Relaxed structures from a DFT study of N at the coincidence interface of Rh(111) with N-terminated WC-type TaN(0001)

They can include metastable forms and reference structures, such as a clean host or a free molecule. Learned potentials proposed many of the starting structures, and made any amorphous part.

A slab (N53Rh96Ta39), relaxed in r2SCAN with the first 42 atoms held:
188
Lattice="10.7495 0 0 -5.3747 9.3093 0 0 0 33.78" pbc="T T F"
Ta 4.554 0.231 13.391
Ta 7.436 0.96 13.391
Ta -0.397 1.681 13.361
Ta 2.486 2.393 13.37
Ta 5.363 3.092 13.391
Ta 8.27 3.801 13.37
Ta 0.41 4.53 13.402
Ta 3.281 5.257 13.361
Ta 6.184 5.95 13.358
Ta -1.655 6.654 13.361
Ta 1.222 7.397 13.37
Ta 4.126 8.129 13.358
Ta -3.707 8.822 13.358
N 9.144 0.483 14.499
N 1.273 1.152 14.492
N 4.922 4.809 14.499
N -2.947 5.472 14.492
N 2.904 6.967 14.492
N 5.784 7.633 14.461
N -2.088 8.299 14.499
N 4.104 1.91 14.599
N 7.043 2.641 14.599
N -0.821 3.291 14.59
N 2.099 4.084 14.59
N -0.048 6.216 14.59
N 0.832 9.04 14.599
Rh 7.085 0.591 16.331
Rh 4.41 0.719 16.331
Rh 3.083 2.949 16.259
Rh 5.859 2.972 16.331
Rh 8.452 3.007 16.259
Rh 0.443 7.636 16.259
Rh 9.723 0.604 16.385
Rh 1.655 0.696 16.383
Rh 0.285 2.982 16.377
Rh 1.813 5.197 16.377
Rh 4.528 5.25 16.385
Rh -0.869 5.412 16.377
Rh 7.215 5.369 16.383
Rh 3.107 7.526 16.383
Rh 5.784 7.633 16.429
Rh -2.273 7.738 16.385
N 9.09 0.481 6.507
N 1.235 1.196 6.505
N 4.129 1.912 6.512
N 7.023 2.629 6.512
N -0.833 3.346 6.511
N 2.061 4.06 6.511
N 4.956 4.776 6.507
N -2.9 5.493 6.505
N -0.004 6.209 6.511
N 2.889 6.926 6.505
N 5.783 7.641 6.499
N -2.072 8.358 6.507
N 0.822 9.074 6.512
Ta 4.544 0.234 7.523
Ta 7.437 0.954 7.522
Ta -0.419 1.67 7.517
Ta 2.474 2.383 7.52
Ta 5.368 3.099 7.523
Ta 8.264 3.819 7.52
Ta 0.408 4.532 7.526
Ta 3.301 5.247 7.517
Ta 6.196 5.965 7.511
Ta -1.657 6.68 7.517
Ta 1.237 7.396 7.52
Ta 4.129 8.114 7.511
Ta -3.726 8.829 7.511
N 9.09 0.477 9.094
N 1.241 1.191 9.093
N 4.134 1.903 9.101
N 7.023 2.618 9.101
N -0.828 3.338 9.1
N 2.061 4.053 9.1
N 4.954 4.764 9.094
N -2.897 5.48 9.093
N -0.003 6.197 9.1
N 2.886 6.918 9.093
N 5.785 7.633 9.087
N -2.065 8.348 9.094
N 0.822 9.067 9.101
Ta 4.545 0.234 10.485
Ta 7.437 0.95 10.485
Ta -0.413 1.668 10.476
Ta 2.48 2.384 10.481
Ta 5.371 3.097 10.485
Ta 8.265 3.811 10.48
Ta 0.41 4.53 10.49
Ta 3.3 5.248 10.476
Ta 6.196 5.959 10.469
Ta -1.658 6.674 10.476
Ta 1.233 7.396 10.48
Ta 4.129 8.114 10.468
Ta -3.721 8.827 10.469
N 9.09 0.479 11.883
N 1.254 1.194 11.875
N 4.136 1.909 11.91
N 7.026 2.614 11.909
N -0.822 3.335 11.899
N 2.061 4.061 11.899
N 4.952 4.764 11.883
N -2.901 5.467 11.876
N -0.01 6.194 11.899
N 2.876 6.93 11.876
N 5.784 7.633 11.864
N -2.064 8.347 11.883
N 0.817 9.068 11.909
Rh 1.729 2.212 18.542
Rh 4.439 2.219 18.528
Rh 7.143 2.2 18.526
Rh -2.257 4.55 18.545
Rh 1.761 6.831 18.547
Rh 0.4 9.177 18.528
Rh -0.958 2.199 18.553
Rh 0.413 4.532 18.569
Rh 3.114 4.515 18.556
Rh 5.816 4.529 18.559
Rh 4.453 6.844 18.571
Rh -3.614 6.877 18.57
Rh -0.926 6.883 18.552
Rh -4.983 9.184 18.57
Rh -2.291 9.215 18.556
Rh 3.08 9.161 18.558
Rh 0.406 1.431 20.742
Rh 3.102 1.427 20.739
Rh 5.786 1.43 20.733
Rh 8.466 1.436 20.733
Rh 1.752 3.748 20.736
Rh 4.443 3.746 20.735
Rh -0.939 3.76 20.737
Rh 7.127 3.754 20.74
Rh -2.273 6.088 20.741
Rh 0.415 6.086 20.737
Rh 3.1 6.08 20.743
Rh -0.926 8.415 20.733
Rh 1.754 8.418 20.742
Rh 5.79 6.08 20.752
Rh -3.616 8.416 20.753
Rh 4.438 8.415 20.752
Rh 7.129 0.647 22.94
Rh 1.755 0.658 22.949
Rh 4.442 0.657 22.946
Rh 9.819 0.655 22.947
Rh 0.418 2.983 22.948
Rh 3.096 2.985 22.942
Rh 5.783 2.986 22.941
Rh 8.482 2.983 22.942
Rh -0.928 5.312 22.948
Rh 4.441 5.315 22.942
Rh 7.133 5.309 22.949
Rh -2.275 7.635 22.947
Rh 0.406 7.632 22.941
Rh 3.1 7.631 22.944
Rh 1.754 5.309 22.957
Rh 5.787 7.637 22.95
Rh -0.944 2.209 25.134
Rh 1.757 2.204 25.127
Rh 4.455 2.209 25.134
Rh 7.13 2.205 25.089
Rh -2.28 4.52 25.134
Rh 0.409 4.534 25.118
Rh 3.102 4.533 25.116
Rh 5.791 4.521 25.132
Rh -3.619 6.855 25.126
Rh -0.938 6.864 25.126
Rh 1.752 6.865 25.116
Rh 4.445 6.864 25.125
Rh -4.967 9.193 25.126
Rh -2.271 9.192 25.125
Rh 0.417 9.198 25.133
Rh 3.09 9.199 25.133
Rh 0.422 1.428 27.287
Rh 3.093 1.432 27.287
Rh -0.873 3.792 27.272
Rh 1.757 3.758 27.275
Rh 4.39 3.792 27.269
Rh -2.271 6.096 27.288
Rh 0.413 6.086 27.276
Rh 3.102 6.087 27.273
Rh 5.786 6.095 27.286
Rh 1.758 8.347 27.27
Rh -3.617 8.413 27.277
Rh -0.934 8.408 27.286
Rh 4.452 8.407 27.286
Rh 5.735 1.402 27.36
Rh 8.53 1.401 27.36
Rh 7.133 3.822 27.361
N 7.132 2.207 28.333

A slab (N53Rh96Ta39), relaxed in r2SCAN with the first 42 atoms held:
188
Lattice="10.7495 0 0 -5.3747 9.3093 0 0 0 33.78" pbc="T T F"
Ta 4.554 0.231 13.391
Ta 7.436 0.96 13.391
Ta -0.397 1.681 13.361
Ta 2.486 2.393 13.37
Ta 5.363 3.092 13.391
Ta 8.27 3.801 13.37
Ta 0.41 4.53 13.402
Ta 3.281 5.257 13.361
Ta 6.184 5.95 13.358
Ta -1.655 6.654 13.361
Ta 1.222 7.397 13.37
Ta 4.126 8.129 13.358
Ta -3.707 8.822 13.358
N 9.144 0.483 14.499
N 1.273 1.152 14.492
N 4.922 4.809 14.499
N -2.947 5.472 14.492
N 2.904 6.967 14.492
N 5.784 7.633 14.461
N -2.088 8.299 14.499
N 4.104 1.91 14.599
N 7.043 2.641 14.599
N -0.821 3.291 14.59
N 2.099 4.084 14.59
N -0.048 6.216 14.59
N 0.832 9.04 14.599
Rh 7.085 0.591 16.331
Rh 4.41 0.719 16.331
Rh 3.083 2.949 16.259
Rh 5.859 2.972 16.331
Rh 8.452 3.007 16.259
Rh 0.443 7.636 16.259
Rh 9.723 0.604 16.385
Rh 1.655 0.696 16.383
Rh 0.285 2.982 16.377
Rh 1.813 5.197 16.377
Rh 4.528 5.25 16.385
Rh -0.869 5.412 16.377
Rh 7.215 5.369 16.383
Rh 3.107 7.526 16.383
Rh 5.784 7.633 16.429
Rh -2.273 7.738 16.385
N 9.09 0.481 6.506
N 1.235 1.196 6.504
N 4.129 1.912 6.512
N 7.023 2.629 6.512
N -0.832 3.346 6.51
N 2.061 4.06 6.51
N 4.956 4.776 6.506
N -2.9 5.494 6.505
N -0.004 6.209 6.51
N 2.889 6.925 6.505
N 5.783 7.641 6.499
N -2.072 8.358 6.506
N 0.822 9.074 6.512
Ta 4.545 0.235 7.522
Ta 7.437 0.954 7.522
Ta -0.419 1.67 7.516
Ta 2.474 2.383 7.52
Ta 5.368 3.099 7.522
Ta 8.264 3.819 7.519
Ta 0.408 4.532 7.525
Ta 3.301 5.247 7.516
Ta 6.196 5.965 7.511
Ta -1.657 6.68 7.516
Ta 1.237 7.396 7.52
Ta 4.13 8.114 7.511
Ta -3.725 8.829 7.511
N 9.09 0.477 9.094
N 1.241 1.191 9.093
N 4.134 1.903 9.101
N 7.023 2.618 9.101
N -0.828 3.338 9.1
N 2.061 4.053 9.1
N 4.954 4.764 9.094
N -2.897 5.48 9.093
N -0.003 6.198 9.1
N 2.886 6.918 9.093
N 5.785 7.633 9.086
N -2.065 8.348 9.094
N 0.822 9.067 9.101
Ta 4.545 0.234 10.485
Ta 7.437 0.95 10.485
Ta -0.413 1.668 10.475
Ta 2.48 2.384 10.48
Ta 5.371 3.097 10.485
Ta 8.266 3.811 10.48
Ta 0.41 4.53 10.49
Ta 3.3 5.248 10.476
Ta 6.196 5.959 10.468
Ta -1.657 6.674 10.476
Ta 1.233 7.396 10.48
Ta 4.129 8.114 10.468
Ta -3.721 8.827 10.468
N 9.09 0.48 11.883
N 1.254 1.195 11.875
N 4.136 1.909 11.909
N 7.026 2.614 11.909
N -0.822 3.335 11.899
N 2.061 4.061 11.899
N 4.952 4.764 11.883
N -2.901 5.467 11.875
N -0.01 6.194 11.899
N 2.876 6.93 11.875
N 5.784 7.633 11.864
N -2.064 8.347 11.883
N 0.817 9.068 11.909
Rh 1.728 2.213 18.547
Rh 4.439 2.218 18.527
Rh 7.142 2.198 18.527
Rh -2.257 4.548 18.542
Rh 1.759 6.833 18.543
Rh 0.399 9.175 18.527
Rh -0.959 2.197 18.552
Rh 0.413 4.529 18.569
Rh 3.113 4.511 18.556
Rh 5.815 4.527 18.557
Rh 4.451 6.842 18.57
Rh -3.614 6.875 18.57
Rh -0.926 6.882 18.551
Rh -4.984 9.184 18.57
Rh -2.291 9.215 18.557
Rh 3.079 9.16 18.557
Rh 0.401 1.426 20.742
Rh 3.105 1.422 20.741
Rh 5.788 1.426 20.734
Rh 8.464 1.433 20.735
Rh 1.752 3.749 20.735
Rh 4.447 3.745 20.734
Rh -0.943 3.759 20.735
Rh 7.127 3.753 20.738
Rh -2.272 6.086 20.739
Rh 0.415 6.089 20.735
Rh 3.1 6.083 20.742
Rh -0.926 8.412 20.732
Rh 1.753 8.416 20.741
Rh 5.788 6.078 20.751
Rh -3.617 8.414 20.751
Rh 4.437 8.411 20.751
Rh 1.755 0.657 22.945
Rh 4.44 0.659 22.947
Rh 7.129 0.651 22.948
Rh 9.82 0.659 22.949
Rh 0.42 2.987 22.934
Rh 3.093 2.987 22.93
Rh 5.783 2.979 22.947
Rh 8.481 2.977 22.949
Rh -0.929 5.305 22.948
Rh 1.753 5.298 22.935
Rh 4.44 5.308 22.943
Rh 7.133 5.304 22.945
Rh -2.275 7.634 22.942
Rh 0.412 7.629 22.949
Rh 5.785 7.635 22.946
Rh 3.093 7.628 22.95
Rh -0.943 2.198 25.138
Rh 1.756 2.21 25.119
Rh 4.453 2.2 25.138
Rh 7.129 2.198 25.121
Rh -2.275 4.524 25.122
Rh 0.413 4.529 25.12
Rh 3.095 4.531 25.118
Rh 5.783 4.524 25.118
Rh -3.619 6.857 25.114
Rh -0.929 6.86 25.12
Rh 1.752 6.872 25.139
Rh 4.435 6.861 25.121
Rh -4.967 9.192 25.121
Rh -2.273 9.192 25.119
Rh 0.413 9.19 25.122
Rh 3.091 9.19 25.12
Rh 0.409 1.428 27.275
Rh 3.104 1.429 27.275
Rh -0.932 3.754 27.277
Rh 1.756 3.756 27.271
Rh 4.445 3.751 27.273
Rh 7.132 3.825 27.27
Rh -2.268 6.081 27.273
Rh 0.416 6.085 27.276
Rh 3.099 6.087 27.276
Rh 5.782 6.08 27.27
Rh -3.618 8.416 27.271
Rh -0.989 8.376 27.269
Rh 4.504 8.375 27.269
Rh 5.736 1.458 27.414
Rh 8.529 1.461 27.411
Rh 1.756 8.348 27.415
N 7.134 0.653 28.385

A slab (N53Rh96Ta39), relaxed in r2SCAN with the first 42 atoms held:
188
Lattice="10.7495 0 0 -5.3747 9.3093 0 0 0 33.78" pbc="T T F"
Ta 4.554 0.231 13.391
Ta 7.436 0.96 13.391
Ta -0.397 1.681 13.361
Ta 2.486 2.393 13.37
Ta 5.363 3.092 13.391
Ta 8.27 3.801 13.37
Ta 0.41 4.53 13.402
Ta 3.281 5.257 13.361
Ta 6.184 5.95 13.358
Ta -1.655 6.654 13.361
Ta 1.222 7.397 13.37
Ta 4.126 8.129 13.358
Ta -3.707 8.822 13.358
N 9.144 0.483 14.499
N 1.273 1.152 14.492
N 4.922 4.809 14.499
N -2.947 5.472 14.492
N 2.904 6.967 14.492
N 5.784 7.633 14.461
N -2.088 8.299 14.499
N 4.104 1.91 14.599
N 7.043 2.641 14.599
N -0.821 3.291 14.59
N 2.099 4.084 14.59
N -0.048 6.216 14.59
N 0.832 9.04 14.599
Rh 7.085 0.591 16.331
Rh 4.41 0.719 16.331
Rh 3.083 2.949 16.259
Rh 5.859 2.972 16.331
Rh 8.452 3.007 16.259
Rh 0.443 7.636 16.259
Rh 9.723 0.604 16.385
Rh 1.655 0.696 16.383
Rh 0.285 2.982 16.377
Rh 1.813 5.197 16.377
Rh 4.528 5.25 16.385
Rh -0.869 5.412 16.377
Rh 7.215 5.369 16.383
Rh 3.107 7.526 16.383
Rh 5.784 7.633 16.429
Rh -2.273 7.738 16.385
N 7.06 2.503 4.62
N 7.179 2.014 5.605
N 9.141 0.451 6.477
N 1.25 1.182 6.494
N 4.146 1.907 6.506
N -0.85 3.343 6.505
N 2.038 4.053 6.519
N 4.963 4.725 6.501
N -2.89 5.457 6.501
N 0.029 6.213 6.529
N 2.916 6.863 6.512
N 5.788 7.612 6.486
N -2.077 8.325 6.499
N 0.799 9.026 6.488
Ta 6.207 5.921 7.446
Ta 4.569 0.244 7.472
Ta -0.448 1.665 7.463
Ta 2.483 2.384 7.518
Ta 0.374 4.529 7.537
Ta 3.307 5.2 7.524
Ta -1.634 6.65 7.524
Ta 1.278 7.424 7.531
Ta 4.105 8.113 7.518
Ta -3.723 8.815 7.491
Ta 7.447 0.934 7.554
Ta 5.313 3.099 7.609
Ta 8.308 3.85 7.607
N 9.075 0.474 9.087
N 1.246 1.187 9.079
N 4.13 1.924 9.116
N 7.024 2.621 9.069
N -0.838 3.363 9.12
N 2.057 4.05 9.107
N 4.936 4.743 9.11
N -2.876 5.472 9.107
N -0.012 6.201 9.11
N 2.886 6.928 9.104
N 5.788 7.638 9.068
N -2.063 8.344 9.079
N 0.842 9.074 9.096
Ta 4.548 0.235 10.476
Ta 7.438 0.955 10.482
Ta -0.415 1.667 10.465
Ta 2.476 2.381 10.482
Ta 5.374 3.094 10.495
Ta 8.262 3.808 10.492
Ta 0.41 4.531 10.496
Ta 3.298 5.25 10.48
Ta 6.197 5.957 10.457
Ta -1.658 6.678 10.479
Ta 1.233 7.397 10.483
Ta 4.132 8.114 10.467
Ta -3.719 8.826 10.46
N 9.092 0.481 11.88
N 1.252 1.191 11.873
N 4.135 1.906 11.91
N 7.026 2.612 11.919
N -0.821 3.332 11.9
N 2.062 4.059 11.902
N 4.954 4.767 11.883
N -2.905 5.469 11.877
N -0.012 6.195 11.903
N 2.877 6.933 11.878
N 5.788 7.632 11.86
N -2.064 8.351 11.881
N 0.816 9.07 11.908
Rh 1.729 2.212 18.543
Rh 4.439 2.218 18.527
Rh 7.143 2.2 18.527
Rh -2.257 4.55 18.544
Rh 1.761 6.833 18.543
Rh 0.4 9.176 18.527
Rh -0.958 2.198 18.552
Rh 0.411 4.531 18.564
Rh 3.116 4.513 18.553
Rh 5.817 4.529 18.558
Rh 4.453 6.844 18.572
Rh -3.614 6.876 18.572
Rh -0.926 6.883 18.553
Rh -4.983 9.184 18.571
Rh -2.29 9.215 18.558
Rh 3.08 9.161 18.558
Rh 0.406 1.433 20.742
Rh 3.101 1.429 20.74
Rh 5.786 1.429 20.732
Rh 8.467 1.435 20.734
Rh 4.441 3.748 20.734
Rh -0.936 3.762 20.735
Rh 1.752 3.75 20.735
Rh 7.128 3.754 20.74
Rh -2.271 6.087 20.742
Rh 0.418 6.084 20.735
Rh 3.099 6.078 20.742
Rh -0.924 8.414 20.734
Rh 1.754 8.414 20.74
Rh 5.789 6.079 20.753
Rh -3.616 8.416 20.753
Rh 4.437 8.412 20.753
Rh 1.755 0.658 22.947
Rh 4.442 0.656 22.943
Rh 7.129 0.653 22.943
Rh 9.819 0.655 22.945
Rh 3.101 2.985 22.944
Rh 5.789 2.982 22.944
Rh 8.477 2.98 22.945
Rh 4.443 5.31 22.945
Rh 7.134 5.308 22.947
Rh -2.275 7.635 22.945
Rh 0.409 7.635 22.944
Rh 3.098 7.635 22.946
Rh 5.787 7.637 22.949
Rh 0.414 2.984 22.951
Rh -0.93 5.307 22.951
Rh 1.754 5.309 22.951
Rh -0.933 2.206 25.126
Rh 1.757 2.208 25.126
Rh 4.443 2.208 25.125
Rh 7.129 2.205 25.125
Rh -2.277 4.531 25.126
Rh 0.411 4.534 25.128
Rh 3.099 4.534 25.126
Rh 5.786 4.532 25.124
Rh -3.619 6.86 25.125
Rh -0.934 6.862 25.126
Rh 1.752 6.863 25.126
Rh 4.44 6.861 25.125
Rh -4.963 9.19 25.125
Rh -2.275 9.19 25.124
Rh 0.409 9.189 25.125
Rh 3.097 9.189 25.124
Rh 0.414 1.431 27.278
Rh 3.101 1.432 27.278
Rh 5.79 1.431 27.278
Rh 8.477 1.432 27.277
Rh -0.929 3.759 27.28
Rh 1.757 3.758 27.28
Rh 4.445 3.758 27.277
Rh 7.134 3.759 27.278
Rh -2.273 6.086 27.278
Rh 0.416 6.085 27.28
Rh 3.103 6.086 27.278
Rh 5.79 6.087 27.277
Rh -3.617 8.412 27.277
Rh -0.928 8.412 27.277
Rh 1.759 8.412 27.278
Rh 4.447 8.412 27.277

A slab (N53Rh95Ta39), relaxed in r2SCAN with the first 42 atoms held:
187
Lattice="10.7495 0 0 -5.3747 9.3093 0 0 0 33.78" pbc="T T F"
Ta 4.554 0.231 13.391
Ta 7.436 0.96 13.391
Ta -0.397 1.681 13.361
Ta 2.486 2.393 13.37
Ta 5.363 3.092 13.391
Ta 8.27 3.801 13.37
Ta 0.41 4.53 13.402
Ta 3.281 5.257 13.361
Ta 6.184 5.95 13.358
Ta -1.655 6.654 13.361
Ta 1.222 7.397 13.37
Ta 4.126 8.129 13.358
Ta -3.707 8.822 13.358
N 9.144 0.483 14.499
N 1.273 1.152 14.492
N 4.922 4.809 14.499
N -2.947 5.472 14.492
N 2.904 6.967 14.492
N 5.784 7.633 14.461
N -2.088 8.299 14.499
N 4.104 1.91 14.599
N 7.043 2.641 14.599
N -0.821 3.291 14.59
N 2.099 4.084 14.59
N -0.048 6.216 14.59
N 0.832 9.04 14.599
Rh 7.085 0.591 16.331
Rh 4.41 0.719 16.331
Rh 3.083 2.949 16.259
Rh 5.859 2.972 16.331
Rh 8.452 3.007 16.259
Rh 0.443 7.636 16.259
Rh 9.723 0.604 16.385
Rh 1.655 0.696 16.383
Rh 0.285 2.982 16.377
Rh 1.813 5.197 16.377
Rh 4.528 5.25 16.385
Rh -0.869 5.412 16.377
Rh 7.215 5.369 16.383
Rh 3.107 7.526 16.383
Rh 5.784 7.633 16.429
Rh -2.273 7.738 16.385
N 9.09 0.481 6.506
N 1.235 1.196 6.505
N 4.129 1.912 6.512
N 7.023 2.629 6.512
N -0.832 3.346 6.51
N 2.061 4.06 6.511
N 4.956 4.776 6.507
N -2.9 5.493 6.505
N -0.004 6.209 6.511
N 2.889 6.926 6.505
N 5.783 7.641 6.499
N -2.072 8.358 6.506
N 0.822 9.074 6.512
Ta 4.545 0.235 7.523
Ta 7.437 0.954 7.522
Ta -0.419 1.67 7.517
Ta 2.474 2.383 7.52
Ta 5.368 3.099 7.523
Ta 8.264 3.819 7.52
Ta 0.408 4.532 7.526
Ta 3.301 5.247 7.517
Ta 6.196 5.965 7.511
Ta -1.657 6.68 7.517
Ta 1.237 7.396 7.52
Ta 4.13 8.114 7.511
Ta -3.725 8.829 7.511
N 9.09 0.477 9.094
N 1.241 1.191 9.093
N 4.134 1.904 9.101
N 7.023 2.618 9.101
N -0.828 3.338 9.1
N 2.061 4.053 9.1
N 4.954 4.764 9.094
N -2.897 5.48 9.093
N -0.003 6.197 9.1
N 2.886 6.918 9.093
N 5.785 7.633 9.087
N -2.065 8.348 9.094
N 0.822 9.067 9.101
Ta 4.545 0.234 10.485
Ta 7.437 0.95 10.485
Ta -0.413 1.668 10.476
Ta 2.48 2.384 10.48
Ta 5.371 3.097 10.485
Ta 8.266 3.811 10.48
Ta 0.41 4.53 10.49
Ta 3.3 5.248 10.476
Ta 6.196 5.959 10.469
Ta -1.657 6.674 10.476
Ta 1.233 7.396 10.48
Ta 4.129 8.114 10.469
Ta -3.721 8.827 10.468
N 9.09 0.48 11.883
N 1.254 1.194 11.875
N 4.136 1.909 11.909
N 7.026 2.614 11.909
N -0.822 3.335 11.899
N 2.06 4.061 11.899
N 4.952 4.764 11.883
N -2.901 5.467 11.876
N -0.01 6.194 11.899
N 2.876 6.93 11.876
N 5.785 7.633 11.864
N -2.064 8.347 11.883
N 0.817 9.068 11.909
Rh 1.73 2.211 18.542
Rh 4.439 2.22 18.526
Rh 7.143 2.2 18.526
Rh -2.257 4.551 18.542
Rh 1.761 6.834 18.544
Rh 0.4 9.178 18.526
Rh -0.958 2.201 18.553
Rh 0.412 4.532 18.562
Rh 3.116 4.514 18.555
Rh 5.816 4.53 18.559
Rh 4.454 6.844 18.581
Rh -3.612 6.878 18.572
Rh -0.925 6.885 18.55
Rh -4.982 9.183 18.573
Rh -2.289 9.215 18.557
Rh 3.081 9.162 18.559
Rh 0.408 1.438 20.743
Rh 3.102 1.43 20.739
Rh 5.785 1.431 20.732
Rh 8.464 1.44 20.734
Rh 1.752 3.749 20.734
Rh 4.441 3.748 20.733
Rh -0.936 3.76 20.734
Rh 7.128 3.752 20.739
Rh -2.27 6.088 20.738
Rh 0.419 6.085 20.731
Rh 3.099 6.078 20.747
Rh -0.924 8.418 20.732
Rh 1.753 8.416 20.741
Rh 5.79 6.077 20.758
Rh -3.615 8.418 20.755
Rh 4.437 8.417 20.76
Rh 9.819 0.649 22.93
Rh 1.758 0.661 22.945
Rh 4.443 0.656 22.943
Rh 7.127 0.657 22.942
Rh 3.098 2.986 22.943
Rh 5.792 2.983 22.941
Rh -0.929 5.301 22.915
Rh 1.756 5.315 22.943
Rh 7.134 5.316 22.941
Rh -2.283 7.632 22.94
Rh 0.417 7.631 22.94
Rh 0.407 2.984 22.958
Rh 8.482 2.979 22.951
Rh 4.443 5.305 22.951
Rh 3.099 7.638 22.95
Rh 5.785 7.64 22.953
Rh 1.751 2.208 25.14
Rh 4.445 2.208 25.118
Rh 7.137 2.204 25.136
Rh 3.091 4.536 25.116
Rh 5.796 4.536 25.114
Rh -3.643 6.868 25.119
Rh -0.932 6.898 25.115
Rh 1.779 6.871 25.119
Rh 4.441 6.867 25.122
Rh -4.969 9.2 25.117
Rh -2.277 9.188 25.131
Rh 0.412 9.187 25.132
Rh 3.104 9.198 25.116
Rh -0.932 2.197 25.155
Rh -2.286 4.486 25.161
Rh 0.425 4.491 25.159
N -0.928 5.39 26.393
Rh 0.424 1.411 27.266
Rh 3.095 1.432 27.289
Rh 5.794 1.433 27.289
Rh 8.464 1.411 27.265
Rh 1.843 3.738 27.29
Rh 7.051 3.737 27.288
Rh 4.446 3.76 27.281
Rh 3.119 6.079 27.279
Rh 5.773 6.084 27.278
Rh -3.622 8.433 27.282
Rh 1.761 8.432 27.283
Rh 4.446 8.425 27.276
Rh -0.93 8.476 27.313
Rh -2.39 6.141 27.423
Rh 0.533 6.138 27.426
